Relaxed crystal structures

NiRuAs4 (C2/m), relaxed in r2SCAN:
{"group": "C2/m", "cell": {"a": 12.008, "b": 6.434, "c": 5.181, "beta": 90.16}, "sites": [["Ni", "4i", 0.2473, 0, 0.502], ["Ru", "4g", 0, 0.2699, 0], ["As", "4i", 0.0652, 0, 0.6837], ["As", "4i", 0.4299, 0, 0.3302], ["As", "8j", 0.1858, 0.2521, 0.1885]]}

Co4NiRu (P-6), relaxed in r2SCAN:
{"group": "P-6", "cell": {"a": 4.372, "c": 4.091}, "sites": [["Ni", "1a", 0, 0, 0], ["Ru", "1c", "1/3", "2/3", 0], ["Co", "1e", "2/3", "1/3", 0], ["Co", "3k", 0.3342, 0.0118, 0.5]]}

YCo4Ni (P-6m2), relaxed in r2SCAN:
{"group": "P-6m2", "cell": {"a": 4.914, "c": 3.927}, "sites": [["Y", "1a", 0, 0, 0], ["Ni", "1c", "1/3", "2/3", 0], ["Co", "1e", "2/3", "1/3", 0], ["Co", "3k", 0.4995, 0.5005, 0.5]]}

Co4NiPt (P-6), relaxed in r2SCAN:
{"group": "P-6", "cell": {"a": 4.412, "c": 4.104}, "sites": [["Ni", "1a", 0, 0, 0], ["Pt", "1c", "1/3", "2/3", 0], ["Co", "1e", "2/3", "1/3", 0], ["Co", "3k", 0.3295, 0.0096, 0.5]]}

Co4NiPt (C2/m), relaxed in r2SCAN:
{"group": "C2/m", "cell": {"a": 4.407, "b": 7.682, "c": 4.383, "beta": 109.95}, "sites": [["Ni", "2b", 0, 0.5, 0], ["Pt", "2c", 0, 0, 0.5], ["Co", "4g", 0, 0.1764, 0], ["Co", "4h", 0, 0.6673, 0.5]]}

Co4NiPt (Amm2), relaxed in r2SCAN:
{"group": "Amm2", "cell": {"a": 4.061, "b": 7.697, "c": 4.431}, "sites": [["Ni", "2a", 0, 0, 0], ["Pt", "2b", 0.5, 0, 0.3418], ["Co", "4d", 0, 0.3242, 0.022], ["Co", "4e", 0.5, 0.3323, 0.3437]]}

Co4NiPd (P-6), relaxed in r2SCAN:
{"group": "P-6", "cell": {"a": 4.401, "c": 4.096}, "sites": [["Ni", "1a", 0, 0, 0], ["Pd", "1c", "1/3", "2/3", 0], ["Co", "1e", "2/3", "1/3", 0], ["Co", "3k", 0.3293, 0.0116, 0.5]]}

Co4NiGa (P-6), relaxed in r2SCAN:
{"group": "P-6", "cell": {"a": 4.321, "c": 4.118}, "sites": [["Ni", "1a", 0, 0, 0], ["Ga", "1c", "1/3", "2/3", 0], ["Co", "1e", "2/3", "1/3", 0], ["Co", "3k", 0.3356, 0.0047, 0.5]]}

CoNiPt4 (C2/m), relaxed in r2SCAN:
{"group": "C2/m", "cell": {"a": 4.639, "b": 8.266, "c": 4.63, "beta": 108.21}, "sites": [["Ni", "2b", 0, 0.5, 0], ["Co", "2c", 0, 0, 0.5], ["Pt", "4g", 0, 0.1613, 0], ["Pt", "4h", 0, 0.6608, 0.5]]}

MnCo4Ni (P-6), relaxed in r2SCAN:
{"group": "P-6", "cell": {"a": 4.353, "c": 4.059}, "sites": [["Ni", "1a", 0, 0, 0], ["Mn", "1c", "1/3", "2/3", 0], ["Co", "1e", "2/3", "1/3", 0], ["Co", "3k", 0.3332, 0.0108, 0.5]]}

MnCo4Ni (P-3m1), relaxed in r2SCAN:
{"group": "P-3m1", "cell": {"a": 4.021, "c": 4.848}, "sites": [["Mn", "1a", 0, 0, 0], ["Ni", "1b", 0, 0, 0.5], ["Co", "2d", "1/3", "2/3", 0.1787], ["Co", "2d", "1/3", "2/3", 0.6738]]}

Co4NiCu (P-6), relaxed in r2SCAN:
{"group": "P-6", "cell": {"a": 4.299, "c": 4.05}, "sites": [["Ni", "1a", 0, 0, 0], ["Cu", "1c", "1/3", "2/3", 0], ["Co", "1e", "2/3", "1/3", 0], ["Co", "3k", 0.3314, 0.0004, 0.5]]}

Co4NiPt (P21/m), relaxed in r2SCAN:
{"group": "P2_1/m", "cell": {"a": 5.126, "b": 4.079, "c": 6.76, "beta": 101.31}, "sites": [["Pt", "2e", 0.7208, 0.25, 0.8879], ["Co", "2e", 0.219, 0.25, 0.8738], ["Co", "2e", 0.0499, 0.25, 0.2332], ["Co", "2e", 0.5694, 0.25, 0.2345], ["Ni", "2e", 0.389, 0.25, 0.5499], ["Co", "2e", 0.8949, 0.25, 0.551]]}

Co4NiPt (P21/m), relaxed in r2SCAN:
{"group": "P2_1/m", "cell": {"a": 7.624, "b": 4.082, "c": 4.455, "beta": 89.75}, "sites": [["Pt", "2e", 0.829, 0.25, 0.8403], ["Co", "2e", 0.1721, 0.25, 0.8087], ["Ni", "2e", 0.4953, 0.25, 0.8427], ["Co", "2e", -0.0021, 0.25, 0.3412], ["Co", "2e", 0.342, 0.25, 0.3431], ["Co", "2e", 0.6594, 0.25, 0.3435]]}

Co4NiRh (P-6), relaxed in r2SCAN:
{"group": "P-6", "cell": {"a": 4.382, "c": 4.067}, "sites": [["Ni", "1a", 0, 0, 0], ["Rh", "1c", "1/3", "2/3", 0], ["Co", "1e", "2/3", "1/3", 0], ["Co", "3k", 0.3319, 0.0095, 0.5]]}

Co4NiIr (P-6), relaxed in r2SCAN:
{"group": "P-6", "cell": {"a": 4.393, "c": 4.083}, "sites": [["Ni", "1a", 0, 0, 0], ["Ir", "1c", "1/3", "2/3", 0], ["Co", "1e", "2/3", "1/3", 0], ["Co", "3k", 0.3325, 0.0089, 0.5]]}

Co4NiRh (P21/m), relaxed in r2SCAN:
{"group": "P2_1/m", "cell": {"a": 5.073, "b": 4.053, "c": 6.714, "beta": 101}, "sites": [["Rh", "2e", 0.721, 0.25, 0.8896], ["Co", "2e", 0.2203, 0.25, 0.878], ["Co", "2e", 0.0528, 0.25, 0.2321], ["Co", "2e", 0.5628, 0.25, 0.2315], ["Ni", "2e", 0.3893, 0.25, 0.5496], ["Co", "2e", 0.8915, 0.25, 0.5496]]}

Co4NiRh (Amm2), relaxed in r2SCAN:
{"group": "Amm2", "cell": {"a": 4.045, "b": 7.624, "c": 4.394}, "sites": [["Ni", "2a", 0, 0, 0], ["Rh", "2b", 0.5, 0, 0.3405], ["Co", "4d", 0, 0.3272, 0.0149], ["Co", "4e", 0.5, 0.3328, 0.3429]]}
